Relaxed point defects in HgCuInTe3 (I-42d)

Each is one defect in a periodic cell, named by the atoms that it adds and removes. Nearby atoms may have rearranged, and its site needn't be the most stable one. Unless it was free, the lattice is the bulk crystal's, which may come from another functional.

Cu in place of one Te atom (Cu17Hg16In16Te47, charge +1), relaxed in r2SCAN:
96
Lattice="0 12.6525 0 12.6525 6.3262 0 3.1631 -3.1631 -19.1654" pbc="T T T"
Hg 9.217 9.8 -18.965
Hg 6.637 -0.316 -18.945
Te 4.727 1.347 -17.478
Te 10.949 1.445 -17.54
Te 8.013 4.89 -17.455
Te 10.864 7.894 -17.485
Te 14.419 11.179 -17.463
Te 14.313 4.885 -17.449
Te 4.693 7.899 -17.386
Cu 8.273 11.416 -17.134
In 6.531 9.723 -16.141
In 6.307 3.169 -16.015
In 12.625 3.162 -15.978
In 12.679 9.48 -16.01
Cu 3.169 0.008 -15.892
Cu 3.186 6.361 -15.899
Cu 9.496 6.366 -15.907
Cu 9.728 12.859 -15.703
Te 4.593 11.059 -14.452
Te 8.041 1.57 -14.397
Te 4.564 4.749 -14.42
Te 10.873 4.76 -14.42
Te 8.084 7.949 -14.447
Te 14.424 7.92 -14.409
Te 10.877 11.014 -14.403
Te 14.404 14.242 -14.416
Cu 3.173 3.183 -12.905
Cu 9.503 3.171 -12.912
In 6.32 6.358 -12.874
Cu 9.484 9.439 -12.887
Cu 3.203 9.479 -12.929
In 12.665 6.316 -12.845
In 6.285 12.618 -12.802
In 12.638 12.675 -12.835
Te 8.012 4.635 -11.387
Te 14.384 4.62 -11.378
Te 14.326 10.951 -11.366
Te 4.615 1.705 -11.34
Te 4.629 8.016 -11.344
Te 10.967 8.004 -11.347
Te 8.028 10.935 -11.35
Te 10.95 14.361 -11.342
Hg 3.161 -0.009 -9.582
Hg 6.33 3.176 -9.612
Hg 3.142 6.312 -9.606
Hg 9.476 6.307 -9.608
Hg 6.335 9.473 -9.591
Hg 12.648 9.473 -9.591
Hg 9.474 12.649 -9.595
Hg 12.689 15.811 -9.604
Te 11.192 4.849 -7.867
Te 4.854 4.862 -7.861
Te 11.186 11.182 -7.851
Te 7.775 14.12 -7.858
Te 1.455 1.454 -7.844
Te 1.459 7.783 -7.836
Te 7.792 7.774 -7.841
Te 4.855 11.157 -7.843
In 3.165 3.155 -6.368
In 9.48 3.162 -6.371
In 9.493 9.48 -6.355
Cu 6.304 6.319 -6.287
Cu 12.633 6.307 -6.289
In 3.16 9.468 -6.332
Cu 6.303 12.643 -6.3
Cu 12.63 12.646 -6.281
Te 4.743 1.397 -4.796
Te 1.582 4.922 -4.794
Te 7.913 4.941 -4.795
Te 11.098 7.734 -4.776
Te 1.585 11.258 -4.781
Te 7.897 11.253 -4.8
Te 11.045 14.049 -4.769
Te 4.761 7.715 -4.745
Cu 3.171 6.297 -3.279
Cu 9.507 6.344 -3.305
Cu 9.465 12.643 -3.275
Cu 3.168 12.655 -3.273
In 6.338 3.169 -3.242
In 6.326 9.524 -3.187
In 12.689 9.488 -3.189
In 12.658 15.815 -3.22
Te 1.759 1.477 -1.688
Te 4.581 4.751 -1.702
Te 1.722 7.794 -1.742
Te 8.022 7.788 -1.747
Te 10.955 11.182 -1.737
Te 4.646 11.254 -1.689
Te 7.951 14.079 -1.706
Te 10.958 17.519 -1.745
Hg 6.235 6.352 -0.076
Hg 9.536 15.745 -0.07
Hg 0.068 6.264 -0.018
Hg 9.435 9.522 -0.006
Hg 3.109 9.562 -0.013
Hg 0.013 12.651 -0.009

Cu in place of one Te atom (Cu17Hg16In16Te47, charge -1), relaxed in r2SCAN:
96
Lattice="0 12.6525 0 12.6525 6.3262 0 3.1631 -3.1631 -19.1654" pbc="T T T"
Hg 6.973 -0.436 -19.141
Hg 3.301 3.011 -19.114
Hg 12.485 6.447 -19.089
Hg 6.236 6.456 -19.104
Hg 3.248 9.465 -19.108
Te 10.705 8.03 -17.551
Te 4.85 1.209 -17.533
Te 10.931 1.406 -17.496
Te 14.268 4.887 -17.476
Te 14.421 11.133 -17.45
Te 7.998 4.867 -17.445
Te 4.734 7.949 -17.268
Cu 8.217 11.364 -17.044
In 6.284 3.113 -16.035
In 12.625 3.143 -15.98
In 12.611 9.453 -16.042
Cu 3.169 -0.015 -15.949
Cu 3.19 6.349 -15.912
Cu 9.494 6.383 -15.946
In 6.622 9.837 -15.873
Cu 9.692 12.833 -15.642
Te 14.39 7.892 -14.465
Te 8.009 1.569 -14.36
Te 4.541 4.699 -14.426
Te 10.859 4.755 -14.446
Te 10.855 10.978 -14.371
Te 14.38 14.203 -14.405
Te 8.051 7.804 -14.341
Te 4.455 11.058 -14.345
Cu 3.13 3.134 -12.935
Cu 9.501 3.165 -12.918
In 12.649 6.301 -12.869
Cu 9.427 9.403 -12.875
Cu 3.104 9.451 -12.871
In 6.216 -0.047 -12.81
In 6.31 6.252 -12.824
In 12.619 12.628 -12.839
Te 4.609 7.98 -11.352
Te 7.991 10.936 -11.356
Te 14.325 10.922 -11.362
Te 4.588 1.716 -11.321
Te 8.007 4.555 -11.319
Te 14.312 4.611 -11.326
Te 10.965 7.994 -11.344
Te 10.942 14.339 -11.346
Hg 3.143 -0.011 -9.592
Hg 3.14 6.299 -9.608
Hg 9.471 6.295 -9.62
Hg 12.646 9.449 -9.583
Hg 6.302 9.46 -9.61
Hg 9.46 12.63 -9.611
Hg 12.639 15.796 -9.578
Hg 6.307 3.129 -9.544
Te 7.787 7.777 -7.86
Te 11.176 11.17 -7.855
Te 1.465 1.454 -7.821
Te 4.835 4.849 -7.828
Te 11.18 4.853 -7.846
Te 1.458 7.77 -7.843
Te 4.859 11.172 -7.849
Te 7.794 14.094 -7.823
In 3.148 9.485 -6.351
In 9.482 9.47 -6.351
In 3.157 3.148 -6.311
Cu 6.308 6.324 -6.294
Cu 12.637 6.309 -6.276
Cu 6.313 12.632 -6.273
Cu 12.637 12.628 -6.292
In 9.491 15.81 -6.348
Te 4.75 1.387 -4.766
Te 1.564 4.929 -4.768
Te 7.935 4.958 -4.807
Te 11.091 7.736 -4.772
Te 4.761 7.75 -4.788
Te 1.576 11.246 -4.779
Te 7.906 11.229 -4.78
Te 11.088 14.053 -4.79
Cu 9.515 6.342 -3.274
Cu 3.158 6.377 -3.314
Cu 3.157 12.632 -3.255
Cu 9.536 12.619 -3.317
In 6.373 3.194 -3.249
In 6.307 9.515 -3.164
In 12.673 9.478 -3.155
In 12.661 15.809 -3.188
Te 4.614 4.85 -1.807
Te 8.042 14.098 -1.802
Te 1.75 1.488 -1.692
Te 1.725 7.805 -1.7
Te 8.031 7.804 -1.724
Te 4.648 11.231 -1.681
Te 10.953 11.18 -1.703
Te 10.983 17.532 -1.71
Hg 6.251 6.335 -0.05
Hg 5.886 13.324 -0.005
Hg 9.54 15.729 -0.049

Cu in place of one Te atom (Cu17Hg16In16Te47, charge -3), relaxed in r2SCAN:
96
Lattice="0 12.6525 0 12.6525 6.3262 0 3.1631 -3.1631 -19.1654" pbc="T T T"
Hg 3.179 3.145 -19.121
Hg 12.633 6.294 -19.088
Hg 6.249 6.475 -19.103
Hg 3.295 9.376 -19.106
Hg 9.21 9.942 -18.931
Hg 6.629 -0.568 -18.849
Te 10.664 1.16 -17.542
Te 4.603 1.391 -17.488
Te 8.016 4.835 -17.452
Te 10.927 7.826 -17.501
Cu 8.761 11.921 -17.485
Te 14.293 4.727 -17.41
Te 14.364 11.264 -17.431
Te 4.903 8.064 -17.258
In 7.112 10.412 -16.117
In 12.468 2.999 -16.029
In 6.24 3.134 -16.041
Cu 3.28 6.464 -15.967
In 12.65 9.471 -16.036
Cu 3.108 -0.03 -15.911
Cu 9.508 6.352 -15.914
Cu 9.592 12.769 -15.412
Te 8.077 7.941 -14.477
Te 4.57 11.058 -14.46
Te 10.845 4.715 -14.417
Te 4.558 4.782 -14.429
Te 14.4 7.913 -14.414
Te 14.39 14.234 -14.434
Te 7.957 1.65 -14.268
Te 10.967 10.991 -14.268
Cu 3.178 9.505 -12.962
Cu 3.169 3.184 -12.942
In 12.633 6.314 -12.882
In 6.391 6.367 -12.926
Cu 9.455 9.405 -12.89
In 6.182 -0.046 -12.813
Cu 9.478 3.21 -12.847
In 12.714 12.653 -12.794
Te 14.347 4.621 -11.38
Te 4.631 8.016 -11.4
Te 8.002 10.95 -11.375
Te 4.585 1.731 -11.312
Te 7.987 4.635 -11.307
Te 10.946 7.987 -11.324
Te 14.385 10.933 -11.313
Te 10.965 14.352 -11.343
Hg 3.121 0.003 -9.604
Hg 6.321 3.14 -9.569
Hg 3.228 6.332 -9.611
Hg 9.48 6.299 -9.578
Hg 6.311 9.478 -9.635
Hg 12.655 9.45 -9.61
Hg 9.47 12.642 -9.635
Hg 12.673 15.824 -9.602
Te 1.492 7.782 -7.881
Te 7.758 7.78 -7.867
Te 4.854 11.183 -7.874
Te 11.167 11.159 -7.883
Te 1.452 1.457 -7.823
Te 4.849 4.83 -7.82
Te 11.188 4.838 -7.837
Te 7.798 14.094 -7.836
In 3.155 9.498 -6.353
In 9.461 9.468 -6.369
Cu 12.657 12.621 -6.362
In 3.15 3.144 -6.305
Cu 6.309 6.315 -6.286
Cu 12.635 6.308 -6.275
Cu 6.308 12.631 -6.287
In 9.483 15.803 -6.332
Te 4.738 1.376 -4.781
Te 1.551 4.936 -4.796
Te 7.915 4.942 -4.798
Te 4.741 7.738 -4.806
Te 11.052 7.728 -4.802
Te 1.571 11.244 -4.779
Te 7.903 11.223 -4.8
Te 11.139 14.048 -4.844
Cu 9.576 12.618 -3.378
Cu 9.5 6.33 -3.27
Cu 3.162 6.358 -3.31
Cu 3.16 12.621 -3.256
In 6.334 3.179 -3.209
In 6.297 9.493 -3.171
In 12.643 9.476 -3.19
In 12.649 15.81 -3.179
Te 8.034 14.035 -1.911
Te 1.673 1.468 -1.76
Te 4.478 4.738 -1.815
Te 1.717 7.814 -1.711
Te 7.995 7.757 -1.717
Te 4.691 11.229 -1.697
Te 10.941 11.167 -1.729
Te 10.952 17.511 -1.702
Hg 6.129 6.244 -0.132
Hg 9.443 15.655 -0.121

Cu in place of one In atom (Cu17Hg16In15Te48, charge -2), relaxed in r2SCAN:
96
Lattice="0 12.6525 0 12.6525 6.3262 0 3.1631 -3.1631 -19.1654" pbc="T T T"
Te 4.623 1.461 -17.428
Te 10.949 1.461 -17.427
Te 8.011 4.861 -17.44
Te 14.339 4.858 -17.438
Te 4.625 7.787 -17.427
Te 10.951 7.789 -17.424
Te 8.015 11.184 -17.44
Te 14.338 11.185 -17.436
Cu 3.139 -0.005 -15.871
In 6.327 3.156 -15.939
In 12.655 3.155 -15.936
Cu 3.14 6.32 -15.871
Cu 9.465 6.32 -15.873
In 6.324 9.487 -15.937
In 12.653 9.485 -15.935
Cu 9.465 12.645 -15.872
Te 8.093 1.584 -14.359
Te 4.572 4.757 -14.377
Te 10.896 4.758 -14.377
Te 8.09 7.91 -14.361
Te 14.416 7.911 -14.359
Te 4.562 11.08 -14.374
Te 10.894 11.084 -14.375
Te 14.422 14.238 -14.36
Cu 3.185 3.177 -12.871
Cu 9.51 3.178 -12.868
Cu 3.183 9.5 -12.852
Cu 9.508 9.503 -12.87
In 6.328 -0.001 -12.781
In 6.317 6.339 -12.773
In 12.668 6.314 -12.773
In 12.655 12.653 -12.781
Te 4.615 1.679 -11.311
Te 8.025 4.627 -11.317
Te 14.351 4.622 -11.296
Te 4.632 8.021 -11.293
Te 10.96 8.022 -11.315
Te 8.009 10.932 -11.312
Te 14.37 10.967 -11.314
Te 10.973 14.366 -11.307
Hg 6.315 3.15 -9.564
Hg 12.679 9.483 -9.564
Hg 9.481 12.65 -9.586
Hg 3.279 -0.103 -9.488
Hg 9.489 6.325 -9.539
Hg 3.032 6.428 -9.486
Hg 6.231 9.591 -9.481
Hg 12.755 15.69 -9.482
Te 4.848 4.87 -7.862
Te 1.475 1.448 -7.847
Te 11.21 4.846 -7.846
Te 7.768 7.794 -7.838
Te 11.2 11.195 -7.843
Te 7.777 14.096 -7.828
Te 1.602 7.928 -7.655
Te 4.72 11.04 -7.673
In 3.16 3.167 -6.37
In 9.483 9.492 -6.364
In 9.487 15.819 -6.363
Cu 12.699 6.276 -6.261
Cu 6.255 6.356 -6.263
Cu 3.156 9.497 -6.307
Cu 6.268 12.58 -6.338
Cu 12.683 12.695 -6.34
Te 4.621 7.835 -4.934
Te 1.701 11.15 -4.925
Te 4.745 1.383 -4.808
Te 1.585 4.947 -4.801
Te 7.901 4.95 -4.804
Te 11.092 7.722 -4.815
Te 7.897 11.253 -4.791
Te 11.094 14.067 -4.801
Cu 3.206 6.391 -3.36
Cu 3.136 12.608 -3.364
In 6.32 3.17 -3.256
Cu 9.508 6.344 -3.309
In 6.252 9.418 -3.331
In 12.668 9.488 -3.253
Cu 9.508 12.667 -3.321
In 12.734 15.889 -3.325
Te 1.716 1.447 -1.775
Te 4.614 4.878 -1.777
Te 1.7 7.801 -1.779
Te 8.016 7.803 -1.774
Te 4.631 11.179 -1.786
Te 10.962 11.186 -1.757
Te 8.026 14.12 -1.761
Te 10.969 17.503 -1.773
Hg 3.153 3.17 -0.041
Hg 0.023 6.348 -0.035
Hg 6.33 6.328 -0.035
Hg 12.652 6.326 -0.035
Hg 3.155 9.501 -0.046
Hg 9.473 9.491 -0.031
Hg 6.311 12.631 -0.038
Hg 9.489 15.833 -0.032

Cu in place of one In atom (Cu17Hg16In15Te48, charge -1, atomic moments summing to 0.8 μB), relaxed in r2SCAN:
96
Lattice="0 12.6525 0 12.6525 6.3262 0 3.1631 -3.1631 -19.1654" pbc="T T T"
Te 4.621 1.457 -17.428
Te 10.948 1.458 -17.429
Te 8.015 4.863 -17.44
Te 14.34 4.862 -17.44
Te 4.62 7.784 -17.428
Te 10.948 7.787 -17.424
Te 8.016 11.187 -17.44
Te 14.339 11.185 -17.436
Cu 3.139 -0.006 -15.869
In 6.327 3.158 -15.941
In 12.656 3.155 -15.938
Cu 3.139 6.318 -15.869
Cu 9.466 6.32 -15.87
In 6.322 9.487 -15.94
In 12.652 9.483 -15.936
Cu 9.465 12.646 -15.871
Te 8.095 1.586 -14.358
Te 4.568 4.754 -14.375
Te 10.897 4.759 -14.376
Te 8.09 7.91 -14.36
Te 14.417 7.912 -14.358
Te 4.561 11.079 -14.373
Te 10.889 11.083 -14.373
Te 14.422 14.238 -14.359
Cu 3.184 3.177 -12.868
Cu 9.514 3.179 -12.868
Cu 3.183 9.499 -12.853
Cu 9.506 9.502 -12.868
In 6.328 0 -12.789
In 6.316 6.337 -12.778
In 12.669 6.314 -12.777
In 12.655 12.652 -12.787
Te 4.615 1.68 -11.307
Te 8.027 4.624 -11.315
Te 14.355 4.621 -11.296
Te 4.628 8.022 -11.292
Te 10.959 8.024 -11.312
Te 8.009 10.934 -11.309
Te 14.37 10.968 -11.309
Te 10.974 14.365 -11.304
Hg 6.318 3.149 -9.573
Hg 9.486 6.329 -9.551
Hg 12.675 9.487 -9.573
Hg 9.482 12.653 -9.591
Hg 3.282 -0.102 -9.497
Hg 3.03 6.434 -9.496
Hg 6.232 9.592 -9.5
Hg 12.755 15.696 -9.499
Te 1.482 1.45 -7.853
Te 4.839 4.87 -7.863
Te 11.207 4.845 -7.847
Te 7.768 7.799 -7.837
Te 11.203 11.197 -7.843
Te 7.771 14.095 -7.829
Te 1.589 7.929 -7.654
Te 4.73 11.043 -7.672
In 3.16 3.165 -6.369
In 9.472 3.174 -6.369
In 9.496 9.486 -6.369
Cu 12.712 6.268 -6.277
Cu 6.246 6.36 -6.275
Cu 3.159 9.497 -6.322
Cu 6.278 12.576 -6.328
Cu 12.681 12.693 -6.332
Te 4.617 7.845 -4.921
Te 1.709 11.141 -4.911
Te 4.748 1.381 -4.806
Te 1.586 4.946 -4.797
Te 7.883 4.966 -4.798
Te 11.109 7.704 -4.814
Te 7.912 11.246 -4.79
Te 11.081 14.069 -4.809
Cu 3.209 6.394 -3.355
Cu 3.138 12.606 -3.357
In 6.317 3.168 -3.252
Cu 9.508 6.346 -3.309
In 6.26 9.431 -3.316
Cu 9.509 12.668 -3.314
In 12.723 15.874 -3.314
In 12.67 9.487 -3.249
Te 1.717 1.444 -1.777
Te 4.612 4.88 -1.779
Te 1.699 7.797 -1.773
Te 8.015 7.802 -1.777
Te 4.63 11.181 -1.776
Te 10.961 11.182 -1.759
Te 8.028 14.122 -1.762
Te 10.969 17.505 -1.777
Hg 3.153 3.17 -0.035
Hg 0.019 6.341 -0.028
Hg 6.33 6.327 -0.031
Hg 12.652 6.327 -0.031
Hg 3.153 9.5 -0.036
Hg 9.471 9.494 -0.027
Hg 6.316 12.636 -0.033
Hg 9.493 15.831 -0.029

Hg in place of one Te atom (Cu16Hg17In16Te47, charge +2), relaxed in r2SCAN:
96
Lattice="0 12.6525 0 12.6525 6.3262 0 3.1631 -3.1631 -19.1654" pbc="T T T"
Hg 6.284 6.317 -19.161
Hg 15.762 3.163 -19.146
Te 10.959 1.457 -17.486
Te 4.645 1.423 -17.384
Te 8.008 4.876 -17.426
Te 14.312 4.873 -17.411
Te 4.608 7.798 -17.423
Te 10.924 7.808 -17.398
Te 14.387 11.164 -17.44
Hg 8.113 11.294 -17.357
In 6.327 3.18 -15.938
In 12.631 3.154 -15.92
Cu 3.147 6.312 -15.862
Cu 9.465 6.32 -15.86
In 6.261 9.438 -15.856
In 12.678 9.493 -15.94
Cu 3.131 -0.013 -15.843
Cu 9.699 12.822 -15.709
Te 8.06 1.563 -14.371
Te 4.558 4.748 -14.376
Te 10.873 4.749 -14.377
Te 8.099 7.903 -14.363
Te 14.414 7.91 -14.361
Te 10.879 11.027 -14.365
Te 4.542 11.086 -14.355
Te 14.399 14.217 -14.379
Cu 3.173 3.174 -12.873
Cu 9.504 3.158 -12.88
Cu 3.164 9.459 -12.875
In 6.307 6.314 -12.78
In 12.649 6.312 -12.792
Cu 9.481 9.466 -12.848
In 12.633 12.659 -12.785
In 6.313 12.641 -12.748
Te 4.616 1.705 -11.312
Te 8.024 4.609 -11.337
Te 14.371 4.616 -11.336
Te 4.623 8.017 -11.31
Te 10.953 8.011 -11.319
Te 8.025 10.94 -11.311
Te 14.329 10.938 -11.338
Te 10.945 14.353 -11.315
Hg 3.163 -0.004 -9.565
Hg 6.333 3.156 -9.57
Hg 3.131 6.308 -9.586
Hg 9.477 6.312 -9.583
Hg 6.33 9.475 -9.565
Hg 12.647 9.474 -9.572
Hg 9.483 12.649 -9.567
Hg 12.674 15.8 -9.581
Te 11.194 4.849 -7.859
Te 4.853 4.86 -7.854
Te 1.452 1.451 -7.836
Te 1.453 7.777 -7.83
Te 7.786 7.775 -7.836
Te 4.857 11.166 -7.836
Te 11.188 11.177 -7.84
Te 7.779 14.106 -7.834
In 3.153 3.163 -6.374
In 3.151 9.479 -6.355
In 9.481 9.484 -6.363
In 9.488 15.814 -6.375
Cu 6.305 6.314 -6.294
Cu 12.633 6.308 -6.289
Cu 6.307 12.635 -6.287
Cu 12.636 12.637 -6.279
Te 4.736 1.395 -4.807
Te 1.588 4.928 -4.784
Te 7.918 4.942 -4.806
Te 4.75 7.721 -4.788
Te 11.077 7.724 -4.798
Te 1.581 11.256 -4.786
Te 7.905 11.258 -4.789
Te 11.064 14.052 -4.79
In 6.33 3.162 -3.298
Cu 3.18 6.329 -3.301
Cu 9.501 6.345 -3.313
Cu 9.501 12.648 -3.301
Cu 3.172 12.661 -3.307
In 6.324 9.495 -3.237
In 12.659 9.481 -3.238
In 12.658 15.81 -3.235
Te 4.687 4.873 -1.757
Te 1.71 7.781 -1.751
Te 8.031 7.799 -1.758
Te 8.06 14.173 -1.771
Te 10.956 17.52 -1.763
Te 1.697 1.423 -1.728
Te 4.588 11.186 -1.734
Te 10.957 11.177 -1.745
Hg 3.009 3.332 -0.167
Hg 6.5 12.516 -0.174
Hg 0.021 6.299 -0.031
Hg 6.331 6.395 -0.003
Hg 9.478 9.494 -0.018
Hg 9.567 15.82 -0.004

Hg in place of one Te atom (Cu16Hg17In16Te47, charge -2), relaxed in r2SCAN:
96
Lattice="0 12.6525 0 12.6525 6.3262 0 3.1631 -3.1631 -19.1654" pbc="T T T"
Hg 6.434 -0.074 -19.115
Hg 3.206 3.143 -19.147
Hg 9.498 3.149 -19.133
Hg 6.255 6.366 -19.139
Hg 3.304 9.358 -19.119
Hg 9.459 9.561 -19.132
Te 14.335 4.829 -17.524
Te 8.028 4.868 -17.453
Te 4.688 1.442 -17.394
Te 11.011 1.461 -17.43
Te 10.958 7.79 -17.441
Te 8.031 11.149 -17.351
Te 14.366 11.184 -17.446
Te 4.745 7.82 -17.33
Cu 2.807 0.281 -16.115
In 12.605 9.54 -15.957
In 6.412 3.151 -15.889
In 12.693 3.163 -15.927
Cu 3.229 6.291 -15.933
Cu 9.505 6.298 -15.894
Cu 9.478 12.699 -15.902
In 6.083 9.825 -15.436
Hg 3.568 -1.554 -14.355
Te 4.605 4.748 -14.371
Te 10.934 4.748 -14.38
Te 8.158 7.88 -14.401
Te 10.832 11.079 -14.372
Te 14.4 14.119 -14.399
Te 8.15 1.607 -14.346
Te 14.383 8.039 -14.337
In 6.075 12.347 -13.312
Cu 9.531 3.197 -12.863
In 6.416 6.34 -12.86
Cu 9.491 9.454 -12.851
Cu 3.254 3.187 -12.808
In 12.689 6.322 -12.818
In 12.611 12.609 -12.791
Cu 2.838 9.236 -12.622
Te 4.761 1.676 -11.398
Te 4.706 8.06 -11.351
Te 8.011 11.006 -11.421
Te 8.031 4.616 -11.301
Te 11.008 8.031 -11.319
Te 14.367 10.959 -11.31
Te 10.954 14.345 -11.309
Te 14.313 4.651 -11.212
Hg 3.291 0.133 -9.647
Hg 6.276 3.133 -9.589
Hg 9.486 6.348 -9.619
Hg 3.202 6.369 -9.628
Hg 12.696 9.461 -9.55
Hg 6.462 9.576 -9.617
Hg 9.436 12.586 -9.628
Hg 12.597 15.789 -9.53
Te 4.872 11.182 -7.861
Te 11.2 11.179 -7.85
Te 1.507 1.431 -7.818
Te 4.862 4.883 -7.837
Te 11.162 4.868 -7.819
Te 1.482 7.777 -7.836
Te 7.803 7.797 -7.831
Te 7.801 14.11 -7.839
In 3.185 3.164 -6.358
In 3.178 9.498 -6.374
In 9.512 9.491 -6.358
Cu 6.327 6.327 -6.284
Cu 12.654 6.303 -6.276
Cu 6.326 12.634 -6.293
Cu 12.657 12.624 -6.288
In 9.477 15.802 -6.348
Te 4.771 1.401 -4.789
Te 1.6 4.915 -4.784
Te 7.912 4.929 -4.779
Te 4.76 7.743 -4.794
Te 11.097 7.732 -4.786
Te 1.608 11.249 -4.782
Te 7.928 11.252 -4.79
Te 11.101 14.054 -4.798
Cu 3.201 6.322 -3.31
Cu 9.514 6.337 -3.303
Cu 3.195 12.665 -3.286
Cu 9.529 12.654 -3.306
In 6.347 3.157 -3.206
In 6.331 9.505 -3.217
In 12.688 9.474 -3.205
In 12.683 15.805 -3.215
Te 1.727 7.766 -1.755
Te 8.017 7.775 -1.762
Te 8.06 14.109 -1.755
Te 10.999 17.533 -1.756
Te 1.728 1.463 -1.726
Te 4.642 4.854 -1.738
Te 4.645 11.187 -1.729
Te 10.983 11.182 -1.746
Hg 9.451 9.501 -0.039
Hg 9.512 15.837 -0.032

Hg in place of one Te atom (Cu16Hg17In16Te47, charge -4), relaxed in r2SCAN:
96
Lattice="0 12.6525 0 12.6525 6.3262 0 3.1631 -3.1631 -19.1654" pbc="T T T"
Hg 12.665 6.32 -19.098
Hg 15.747 9.503 -19.131
Hg 8.685 9.406 -18.883
Hg 6.374 -0.627 -18.574
Te 14.572 4.939 -17.499
Te 4.62 1.59 -17.405
Te 11.102 1.713 -17.412
Te 8.045 4.933 -17.437
Te 4.586 7.769 -17.434
Te 10.958 7.782 -17.443
Te 14.243 11.237 -17.431
Hg 8.937 11.718 -17.377
In 6.699 9.809 -16.56
In 6.31 3.262 -15.977
In 12.845 3.352 -15.979
In 12.608 9.468 -15.973
Cu 3.126 6.322 -15.901
Cu 3.237 0.085 -15.819
Cu 9.532 6.373 -15.819
Cu 9.868 13.127 -15.541
Te 4.617 11.059 -14.458
Te 10.951 4.761 -14.369
Te 8.064 7.96 -14.428
Te 14.414 7.958 -14.356
Te 14.464 14.28 -14.376
Te 8.058 1.716 -14.304
Te 4.566 4.808 -14.348
Te 10.927 11.135 -14.328
In 6.293 -0.042 -12.903
Cu 3.191 3.186 -12.867
In 6.416 6.381 -12.862
Cu 9.488 9.479 -12.937
Cu 3.24 9.558 -12.932
Cu 9.575 3.215 -12.841
In 12.665 6.371 -12.814
In 12.737 12.662 -12.799
Te 4.647 8.049 -11.357
Te 8.039 10.97 -11.366
Te 4.644 1.672 -11.346
Te 8.034 4.617 -11.303
Te 14.361 4.632 -11.35
Te 10.946 8.054 -11.328
Te 14.415 10.961 -11.276
Te 11.001 14.352 -11.313
Hg 3.174 -0.012 -9.602
Hg 6.345 3.113 -9.62
Hg 9.473 6.335 -9.602
Hg 3.246 6.362 -9.582
Hg 6.339 9.505 -9.642
Hg 12.673 9.471 -9.609
Hg 9.49 12.652 -9.617
Hg 12.699 15.837 -9.589
Te 4.873 4.797 -7.861
Te 11.156 4.837 -7.865
Te 1.474 7.772 -7.855
Te 7.765 7.795 -7.866
Te 4.859 11.161 -7.851
Te 11.185 11.169 -7.863
Te 1.467 1.443 -7.845
Te 7.796 14.084 -7.83
In 9.453 9.5 -6.372
In 3.157 3.141 -6.338
Cu 6.342 6.263 -6.336
Cu 12.604 6.318 -6.329
In 3.167 9.455 -6.343
Cu 6.307 12.631 -6.282
Cu 12.635 12.633 -6.299
In 9.473 15.8 -6.343
Te 4.727 7.614 -4.855
Te 1.514 11.214 -4.856
Te 4.742 1.391 -4.794
Te 1.556 4.902 -4.8
Te 7.885 4.898 -4.792
Te 11.024 7.717 -4.841
Te 7.893 11.242 -4.778
Te 11.061 14.031 -4.808
Cu 3.088 12.616 -3.384
Cu 3.204 6.243 -3.272
Cu 9.47 6.32 -3.308
In 6.315 9.377 -3.282
Cu 9.44 12.718 -3.266
In 12.611 9.448 -3.226
In 12.627 15.796 -3.209
In 6.311 3.155 -3.144
Te 4.528 11.014 -1.958
Te 1.703 1.479 -1.84
Te 1.659 7.72 -1.79
Te 10.915 11.184 -1.775
Te 10.887 17.466 -1.76
Te 4.491 4.699 -1.678
Te 8.024 7.762 -1.726
Te 7.859 13.988 -1.702
Hg 6.146 6.282 -0.082
Hg 0.101 12.548 -0.128
Hg 9.292 15.729 -0.056
Hg 3.042 9.502 -0.029
